Relaxed structures: C2/m Lu2Si2O7(110) on Fm-3m BaO(100)

3 cells of Lu2Si2O7(110) on 5 of BaO(100), with [1-10] along [001]; the film is strained by +3.0% and −4.0% in the plane and −0.5% along its normal. The learned potential PET-MAD placed the film on the substrate, for up to three pairs of terminations. DFT then relaxed up to 6 Å on each side of the interface, with the rest of the substrate held and the rest of the film rigid, and the same atoms of each slab alone.

The interface (35 Ba, 24 Lu, 119 O and 24 Si atoms), relaxed in r2SCAN+rVV10:
202
Lattice="3.9007 3.9007 0 -11.702 7.8013 0 0 0 53.76" pbc="T T F"
Ba -3.901 3.9 7.363
Ba -0.001 3.899 7.363
Ba 3.9 3.899 7.363
Ba -7.802 7.8 7.363
Ba -3.901 7.8 7.363
O -1.955 1.942 7.501
O -5.856 5.843 7.501
O -1.955 5.843 7.501
O -9.757 9.743 7.501
O -5.856 9.743 7.501
O -3.908 3.905 10.034
O -0.007 3.905 10.034
O 3.893 3.905 10.034
O -7.809 7.806 10.034
O -3.908 7.806 10.034
Ba -1.947 1.954 10.092
Ba 1.953 1.954 10.092
Ba -5.848 5.855 10.092
Ba -1.947 5.855 10.092
Ba -5.848 9.755 10.092
Ba 0 0 12.873
O -1.95 1.95 12.873
O 1.95 1.95 12.873
Ba -3.901 3.901 12.873
Ba 0 3.901 12.873
O -5.851 5.851 12.873
O -1.95 5.851 12.873
Ba -7.801 7.801 12.873
Ba -3.901 7.801 12.873
O -5.851 9.752 12.873
O 0 0 15.631
Ba -1.95 1.95 15.631
Ba 1.95 1.95 15.631
O -3.901 3.901 15.631
O 0 3.901 15.631
Ba -5.851 5.851 15.631
Ba -1.95 5.851 15.631
O -7.801 7.801 15.631
O -3.901 7.801 15.631
Ba -5.851 9.752 15.631
Ba 0 0 18.389
O -1.95 1.95 18.389
O 1.95 1.95 18.389
Ba -3.901 3.901 18.389
Ba 0 3.901 18.389
O -5.851 5.851 18.389
O -1.95 5.851 18.389
Ba -7.801 7.801 18.389
Ba -3.901 7.801 18.389
O -5.851 9.752 18.389
Ba -1.966 1.948 21.068
Ba 1.891 1.969 21.09
O -3.819 3.92 21.109
O -0.032 3.867 21.076
O 3.875 3.905 21.063
Ba -1.909 5.858 21.131
Ba -5.811 5.847 21.197
O -3.95 7.923 21.207
Ba -5.89 9.71 21.182
O -7.762 7.667 21.274
O 1.816 1.988 23.572
O -1.608 5.928 23.576
Ba 3.707 3.95 23.883
Ba -3.59 3.76 23.976
Ba -8.326 7.908 24.128
Ba -0.048 3.877 24.247
Ba -3.439 7.685 24.264
O -1.93 1.797 24.721
O -6.7 9.75 24.665
O -4.915 5.737 24.802
O 0.216 0.818 26.391
O -2.612 4.672 26.413
O -4.831 8.663 26.355
O -8.773 8.691 26.595
O 0.071 4.809 26.709
O -2.337 8.013 26.683
Lu -6.748 9.377 26.794
Lu -1.781 1.467 26.871
Lu -4.568 5.348 26.909
Si -1.359 4.644 27.448
Si -10.191 8.572 27.372
Si -3.697 8.382 27.465
O -1.413 3.143 28.109
O -10.286 7.105 28.104
O -4.179 7.034 28.233
O -7.381 5.817 28.367
O 1.354 1.961 28.468
O -1.497 5.758 28.639
O -6.679 8.345 28.836
O -4.23 4.332 28.874
O 2.379 4.391 28.855
Si 1.935 3.007 29.59
Si -7.075 6.93 29.555
Si -0.728 6.856 29.626
Lu -1.225 2.354 30.11
Lu -3.782 6.204 30.14
Lu -6.423 10.166 30.11
O -3.366 2.251 30.354
O -8.554 10.1 30.393
O -5.92 6.235 30.453
O -8.398 7.078 30.495
O 0.679 3.176 30.604
O -1.911 7.046 30.717
O -1.508 4.076 31.596
O -10.61 7.977 31.596
O -4.109 7.977 31.596
O -4.009 4.759 31.692
O 2.492 4.759 31.692
O -6.609 8.66 31.692
Lu -6.092 4.796 32.087
Lu 0.409 4.796 32.087
Lu -8.693 8.696 32.087
Si -0.19 0.295 32.58
Si -2.79 4.195 32.58
Si -5.391 8.096 32.58
O -3.077 2.773 33.312
O -5.678 6.674 33.312
O -8.278 10.574 33.312
O 0.091 1.443 33.706
O -2.51 5.344 33.706
O -5.11 9.244 33.706
O -5.842 4.019 34.093
O 0.659 4.019 34.093
O -8.442 7.919 34.093
Si 0.374 2.596 34.828
Si -8.727 6.497 34.828
Si -2.226 6.497 34.828
Lu -2.825 1.996 35.32
Lu -5.426 5.897 35.32
Lu -8.026 9.797 35.32
O 1.592 2.032 35.715
O -7.51 5.933 35.715
O -1.009 5.933 35.715
O -0.909 2.72 35.81
O -3.509 6.621 35.81
O -6.11 10.521 35.81
O -3.1 3.732 36.808
O 3.402 3.732 36.808
O -5.7 7.633 36.808
O -5.6 4.415 36.905
O 0.901 4.415 36.905
O -8.2 8.316 36.905
Lu -1.182 4.452 37.299
Lu -10.284 8.352 37.299
Lu -3.783 8.352 37.299
Si -4.381 3.852 37.792
Si 2.12 3.852 37.792
Si -6.982 7.752 37.792
O 1.833 2.429 38.525
O -7.269 6.33 38.525
O -0.768 6.33 38.525
O -1.5 1.099 38.918
O -4.101 5 38.918
O -6.701 8.9 38.918
O -0.932 3.675 39.306
O -10.033 7.575 39.306
O -3.532 7.575 39.306
Si -1.217 2.252 40.04
Si -3.817 6.153 40.04
Si -6.418 10.054 40.04
Lu -7.017 5.553 40.533
Lu -0.516 5.553 40.533
Lu -9.617 9.453 40.533
O 0.001 1.688 40.928
O -2.6 5.589 40.928
O -5.2 9.49 40.928
O -2.5 2.376 41.022
O -5.101 6.277 41.022
O -7.701 10.178 41.022
O -4.716 3.325 42.004
O 1.785 3.325 42.004
O -7.316 7.226 42.004
O -0.653 4.196 42.274
O -9.755 8.097 42.274
O -3.254 8.097 42.274
Lu -0.199 0.182 42.537
Lu -2.8 4.082 42.537
Lu -5.4 7.983 42.537
Si 0.582 3.532 43.071
Si -8.519 7.433 43.071
Si -2.018 7.433 43.071
O 0.135 2.117 43.756
O -8.966 6.018 43.756
O -2.465 6.018 43.756
O -5.328 4.59 44.171
O 1.173 4.59 44.171
O -7.928 8.49 44.171
O -2.711 3.312 44.562
O -5.312 7.212 44.562
O -7.912 11.113 44.562
Si -5.454 5.755 45.358
Si 1.047 5.755 45.358
Si -8.055 9.655 45.358
Lu 0.286 1.199 45.647
Lu -2.315 5.1 45.647
Lu -4.915 9 45.647
O -6.875 5.62 46.076
O -0.374 5.62 46.076
O -9.475 9.521 46.076
O -1.562 1.825 46.321
O -4.162 5.726 46.321
O -6.763 9.626 46.321

The strained slab of C2/m Lu2Si2O7(110) alone (24 Lu, 84 O and 24 Si atoms), relaxed in r2SCAN+rVV10:
132
Lattice="3.9007 3.9007 0 -11.702 7.8013 0 0 0 33.6" pbc="T T F"
O 0.131 0.722 6.851
O -2.47 4.622 6.851
O -5.07 8.524 6.851
O -6.261 4.73 7.106
O 0.24 4.731 7.106
O -8.861 8.63 7.105
Lu -1.716 1.353 7.502
Lu -4.317 5.253 7.502
Lu -6.917 9.154 7.502
Si -1.183 4.585 7.823
Si -10.284 8.485 7.823
Si -3.784 8.485 7.823
O -1.321 3.121 8.603
O -10.423 7.022 8.603
O -3.923 7.021 8.603
O 1.286 1.853 8.996
O -7.817 5.753 8.998
O -1.316 5.753 8.998
O -4.171 4.337 9.381
O 2.331 4.337 9.381
O -6.771 8.238 9.381
Si 1.894 2.923 10.081
Si -7.208 6.823 10.081
Si -0.707 6.823 10.081
Lu -1.227 2.354 10.617
Lu -3.827 6.254 10.617
Lu -6.427 10.155 10.617
O -3.363 2.255 10.869
O -5.963 6.156 10.869
O -8.563 10.056 10.869
O 0.677 3.134 11.134
O -8.425 7.035 11.135
O -1.924 7.035 11.135
O -1.521 4.067 12.086
O -10.623 7.968 12.086
O -4.122 7.968 12.086
O -4.022 4.75 12.183
O 2.48 4.75 12.183
O -6.622 8.651 12.183
Lu -6.105 4.787 12.578
Lu 0.396 4.787 12.578
Lu -8.706 8.688 12.578
Si -0.203 0.286 13.071
Si -2.803 4.187 13.071
Si -5.404 8.087 13.071
O -3.09 2.764 13.803
O -5.69 6.665 13.803
O -8.291 10.566 13.803
O 0.078 1.434 14.197
O -2.523 5.335 14.197
O -5.123 9.236 14.197
O -5.855 4.01 14.584
O 0.647 4.01 14.584
O -8.455 7.911 14.584
Si 0.362 2.588 15.318
Si -8.74 6.488 15.318
Si -2.239 6.488 15.318
Lu -2.838 1.987 15.811
Lu -5.438 5.888 15.811
Lu -8.039 9.789 15.811
O 1.579 2.024 16.206
O -7.522 5.924 16.206
O -1.021 5.924 16.206
O -0.922 2.711 16.301
O -3.522 6.612 16.301
O -6.123 10.513 16.301
O -3.112 3.723 17.299
O 3.389 3.723 17.299
O -5.713 7.624 17.299
O -5.613 4.406 17.396
O 0.889 4.406 17.396
O -8.213 8.307 17.396
Lu -1.195 4.443 17.79
Lu -10.297 8.344 17.79
Lu -3.796 8.344 17.79
Si -4.394 3.843 18.283
Si 2.107 3.843 18.283
Si -6.995 7.744 18.283
O 1.82 2.421 19.016
O -7.282 6.321 19.016
O -0.78 6.321 19.016
O -1.513 1.091 19.409
O -4.114 4.991 19.409
O -6.714 8.892 19.409
O -0.945 3.666 19.797
O -10.046 7.567 19.797
O -3.545 7.567 19.797
Si -1.229 2.244 20.531
Si -3.83 6.144 20.531
Si -6.43 10.045 20.531
Lu -7.029 5.544 21.024
Lu -0.528 5.544 21.024
Lu -9.63 9.445 21.024
O -0.012 1.68 21.419
O -2.612 5.58 21.419
O -5.213 9.481 21.419
O -2.513 2.368 21.513
O -5.113 6.268 21.513
O -7.714 10.169 21.513
O -4.729 3.316 22.495
O 1.772 3.316 22.495
O -7.329 7.217 22.495
O -0.666 4.187 22.765
O -9.768 8.088 22.765
O -3.266 8.088 22.765
Lu -0.212 0.173 23.028
Lu -2.812 4.074 23.028
Lu -5.413 7.974 23.028
Si 0.57 3.523 23.562
Si -8.532 7.424 23.562
Si -2.031 7.424 23.562
O 0.123 2.108 24.247
O -8.979 6.009 24.247
O -2.478 6.009 24.247
O -5.341 4.581 24.662
O 1.16 4.581 24.662
O -7.941 8.482 24.662
O -2.724 3.303 25.053
O -5.324 7.203 25.053
O -7.925 11.104 25.053
Si -5.467 5.746 25.849
Si 1.034 5.746 25.849
Si -8.067 9.646 25.849
Lu 0.273 1.19 26.138
Lu -2.327 5.091 26.138
Lu -4.928 8.992 26.138
O -6.888 5.611 26.567
O -0.386 5.611 26.567
O -9.488 9.512 26.567
O -1.575 1.816 26.812
O -4.175 5.717 26.812
O -6.775 9.618 26.812
